Relaxed crystal structures

YBi3S6 (R-3m), relaxed in r2SCAN+rVV10:
{"group": "R-3m", "cell": {"a": 8.023, "c": 28.004}, "sites": [["Y", "6c", 0, 0, 0.3926], ["Bi", "18h", 0.5013, 0.4987, 0.4014], ["S", "3a", 0, 0, 0], ["S", "9e", 0.5, 0, 0], ["S", "6c", 0, 0, 0.2147], ["S", "18h", 0.4942, 0.5058, 0.2193]]}

BiSb3S6 (P21/m), relaxed in r2SCAN+rVV10:
{"group": "P2_1/m", "cell": {"a": 11.515, "b": 3.885, "c": 11.805, "beta": 104}, "sites": [["Sb", "2e", 0.0501, 0.25, 0.3328], ["Sb", "2e", 0.4235, 0.25, 0.8557], ["Bi", "2e", 0.6493, 0.25, 0.5766], ["Sb", "2e", 0.8218, 0.25, 0.0173], ["S", "2e", 0.0423, 0.25, 0.8859], ["S", "2e", 0.2267, 0.25, 0.2533], ["S", "2e", 0.3896, 0.25, 0.0548], ["S", "2e", 0.4058, 0.25, 0.5889], ["S", "2e", 0.7376, 0.25, 0.198], ["S", "2e", 0.8751, 0.25, 0.5236]]}

Bi3SbS6 (Pc), relaxed in r2SCAN+rVV10:
{"group": "Pc", "cell": {"a": 3.965, "b": 11.103, "c": 11.342, "beta": 90.35}, "sites": [["Bi", "2a", 0.255, 0.9191, 0.5166], ["Bi", "2a", 0.7571, 0.5753, 0.4949], ["Sb", "2a", 0.7779, 0.2108, 0.6591], ["Bi", "2a", 0.2497, 0.2842, 0.3467], ["S", "2a", 0.7572, 0.8078, 0.6297], ["S", "2a", 0.252, 0.6903, 0.3861], ["S", "2a", 0.2619, 0.0599, 0.7149], ["S", "2a", 0.7502, 0.4436, 0.2937], ["S", "2a", 0.7568, 0.1203, 0.4588], ["S", "2a", 0.2529, 0.3726, 0.5582]]}

BiSb3S6 (Pmc21), relaxed in r2SCAN+rVV10:
{"group": "Pmc2_1", "cell": {"a": 3.889, "b": 11.15, "c": 11.401}, "sites": [["Bi", "2a", 0, 0.0816, 0], ["Sb", "2a", 0, 0.2884, 0.3351], ["Sb", "2b", 0.5, 0.213, 0.6348], ["Sb", "2b", 0.5, 0.4243, 0.9624], ["S", "2a", 0, 0.0609, 0.6915], ["S", "2a", 0, 0.315, 0.8615], ["S", "2a", 0, 0.3738, 0.5343], ["S", "2b", 0.5, 0.1269, 0.435], ["S", "2b", 0.5, 0.1955, 0.1075], ["S", "2b", 0.5, 0.4422, 0.2802]]}

Bi3SbS6 (Pmc21), relaxed in r2SCAN+rVV10:
{"group": "Pmc2_1", "cell": {"a": 3.963, "b": 11.105, "c": 11.345}, "sites": [["Bi", "2a", 0, 0.9188, 0.5166], ["Bi", "2b", 0.5, 0.5752, 0.495], ["Sb", "2b", 0.5, 0.2106, 0.6591], ["Bi", "2a", 0, 0.2844, 0.3468], ["S", "2b", 0.5, 0.8078, 0.6299], ["S", "2a", 0, 0.6903, 0.3862], ["S", "2a", 0, 0.06, 0.7149], ["S", "2b", 0.5, 0.4437, 0.2938], ["S", "2b", 0.5, 0.1203, 0.4588], ["S", "2a", 0, 0.3725, 0.5582]]}

Bi3SbS6 (Cm), relaxed in r2SCAN+D4:
{"group": "Cm", "cell": {"a": 14.203, "b": 3.956, "c": 9.621, "beta": 97.44}, "sites": [["Sb", "2a", 0.615, 0, 0.445], ["Bi", "2a", 0.3789, 0, 0.5053], ["Bi", "2a", 0.1785, 0, 0.1018], ["Bi", "2a", 0.8039, 0, 0.84], ["S", "2a", 0.0333, 0, 0.2958], ["S", "2a", 0.9566, 0, 0.6698], ["S", "2a", 0.7562, 0, 0.3211], ["S", "2a", 0.2267, 0, 0.6276], ["S", "2a", 0.3583, 0, 0.027], ["S", "2a", 0.6223, 0, 0.9203]]}

LaSb3S6 (Pc), relaxed in r2SCAN+D4:
{"group": "Pc", "cell": {"a": 3.916, "b": 11.117, "c": 11.536, "beta": 90.92}, "sites": [["Sb", "2a", 0.265, 0.9327, 0.527], ["Sb", "2a", 0.7726, 0.5599, 0.4512], ["Sb", "2a", 0.8248, 0.2276, 0.6411], ["La", "2a", 0.2647, 0.2453, 0.3102], ["S", "2a", 0.765, 0.8018, 0.6175], ["S", "2a", 0.2598, 0.6844, 0.3737], ["S", "2a", 0.2774, 0.0514, 0.7061], ["S", "2a", 0.7615, 0.4302, 0.2802], ["S", "2a", 0.7703, 0.1085, 0.4541], ["S", "2a", 0.2769, 0.3541, 0.5409]]}

LaSb3S6 (P21/m), relaxed in r2SCAN+D4:
{"group": "P2_1/m", "cell": {"a": 11.498, "b": 3.903, "c": 11.66, "beta": 100.4}, "sites": [["La", "2e", 0.1857, 0.25, 0.0258], ["Sb", "2e", 0.3353, 0.25, 0.4185], ["Sb", "2e", 0.5858, 0.25, 0.1622], ["Sb", "2e", 0.9707, 0.25, 0.6992], ["S", "2e", 0.1222, 0.25, 0.4475], ["S", "2e", 0.2707, 0.25, 0.7902], ["S", "2e", 0.6181, 0.25, 0.9594], ["S", "2e", 0.6196, 0.25, 0.4411], ["S", "2e", 0.7872, 0.25, 0.7776], ["S", "2e", 0.9609, 0.25, 0.1202]]}

Bi3SbS6 (P21/m), relaxed in r2SCAN+D4:
{"group": "P2_1/m", "cell": {"a": 11.661, "b": 3.967, "c": 11.689, "beta": 106.11}, "sites": [["Sb", "2e", 0.045, 0.25, 0.3266], ["Bi", "2e", 0.4158, 0.25, 0.8498], ["Bi", "2e", 0.6555, 0.25, 0.5719], ["Bi", "2e", 0.8204, 0.25, 1.001], ["S", "2e", 0.0346, 0.25, 0.8858], ["S", "2e", 0.2243, 0.25, 0.2545], ["S", "2e", 0.3894, 0.25, 0.0671], ["S", "2e", 0.4153, 0.25, 0.5929], ["S", "2e", 0.7478, 0.25, 0.2008], ["S", "2e", 0.8777, 0.25, 0.5268]]}

Bi3SbS6 (P21/m), relaxed in r2SCAN+D4:
{"group": "P2_1/m", "cell": {"a": 11.451, "b": 3.96, "c": 11.609, "beta": 104.03}, "sites": [["Bi", "2e", 0.0272, 0.25, 0.3201], ["Sb", "2e", 0.4123, 0.25, 0.8518], ["Bi", "2e", 0.6545, 0.25, 0.5804], ["Bi", "2e", 0.8199, 0.25, 0.9791], ["S", "2e", 0.0406, 0.25, 0.8904], ["S", "2e", 0.2197, 0.25, 0.2385], ["S", "2e", 0.3884, 0.25, 0.0574], ["S", "2e", 0.4006, 0.25, 0.5795], ["S", "2e", 0.7393, 0.25, 0.1944], ["S", "2e", 0.8788, 0.25, 0.5292]]}

Bi3GaS6 (P21/m), relaxed in r2SCAN+rVV10:
{"group": "P2_1/m", "cell": {"a": 11.56, "b": 3.956, "c": 10.882, "beta": 107.89}, "sites": [["Bi", "2e", 0.0251, 0.25, 0.3039], ["Ga", "2e", 0.37, 0.25, 0.8303], ["Bi", "2e", 0.6636, 0.25, 0.5356], ["Bi", "2e", 0.7789, 0.25, 0.9734], ["S", "2e", 0.0417, 0.25, 0.8924], ["S", "2e", 0.2455, 0.25, 0.2734], ["S", "2e", 0.4008, 0.25, 0.0494], ["S", "2e", 0.4419, 0.25, 0.6559], ["S", "2e", 0.7479, 0.25, 0.2063], ["S", "2e", 0.8786, 0.25, 0.5118]]}

Bi3InS6 (P21/m), relaxed in r2SCAN+rVV10:
{"group": "P2_1/m", "cell": {"a": 11.6, "b": 3.942, "c": 11.216, "beta": 108.17}, "sites": [["Bi", "2e", 0.0217, 0.25, 0.3242], ["In", "2e", 0.42, 0.25, 0.8492], ["Bi", "2e", 0.6602, 0.25, 0.563], ["Bi", "2e", 0.7991, 0.25, 0.9897], ["S", "2e", 0.0458, 0.25, 0.8924], ["S", "2e", 0.2257, 0.25, 0.2611], ["S", "2e", 0.4126, 0.25, 0.0795], ["S", "2e", 0.4369, 0.25, 0.6205], ["S", "2e", 0.7341, 0.25, 0.1969], ["S", "2e", 0.8786, 0.25, 0.5124]]}
